Monoclinic Ba2SrMg2Sb4 from first principles

This crystal was derived from Ba3Mg2As4 (C2/m; itself a constructed crystal) by replacing 33.3% of the Ba by Sr in an ordered pattern, then replacing As by Sb.

The geometry is from r2SCAN (our DFT code, 500 eV cutoff) under symmetry constraints. Values from PBEsol (our DFT code), the machine-learned potential PET-OMAD-S and GAM (VASP) follow a separate relaxation.

Computing times, on virtual CPUs of a shared AMD EPYC server
Method | k-points | One run
r2SCAN (our DFT code) | 6×4×6 | 2.1 min on 1 CPU
PBEsol (our DFT code) | 6×4×6 | 71 s on 1 CPU
GAM (VASP) | 6×4×6 | not given
r2SCAN+rVV10 (our DFT code) | 6×4×6 | 55 s on 2 CPUs
PET-OMAD-S | n/a | under 1 s on 1 CPU
One run is the wall time to compute the 9-atom cell from scratch, at fixed geometry with those k-points, plus any analysis of its bands, orbitals and charges, which differs between methods.

GAM is a nonseparable gradient functional of the Minnesota family, made for molecules, including those with transition metals.

Property | r2SCAN | PBEsol | PET-OMAD-S | GAM
Formation energy (eV/atom) | −1.072 | −0.892 | −0.883 | −0.470
Volume per atom (Å³) | 34.34 | 32.81 | 32.77 | 35.88
Bulk modulus (GPa) | n/a | 34 | 33 | n/a
Shear modulus (GPa) | n/a | 20 | 21 | n/a
Debye temperature from elasticity (K) | n/a | 207 | 210 | n/a
Highest TO phonon at Γ (cm⁻¹) | 241 | 236 | 234 | n/a

It has no band gap in r2SCAN.

At 0 K, r2SCAN finds no imaginary vibration at the zone centre.

{"space_group": "C2/m (No. 12)", "abc_angstrom": [17.804, 4.903, 7.605], "angles": [90, 111.38, 90], "sites": [["Mg", "4i", 0.3248, 0, 0.022], ["Sb", "4i", 0.2037, 0, 0.1893], ["Sb", "4i", 0.4905, 0, 0.3048], ["Sr", "2a", 0, 0, 0], ["Ba", "4i", 0.1399, 0, 0.5781]]}

Sr has 6 Sb at 3.38 to 3.42 Å.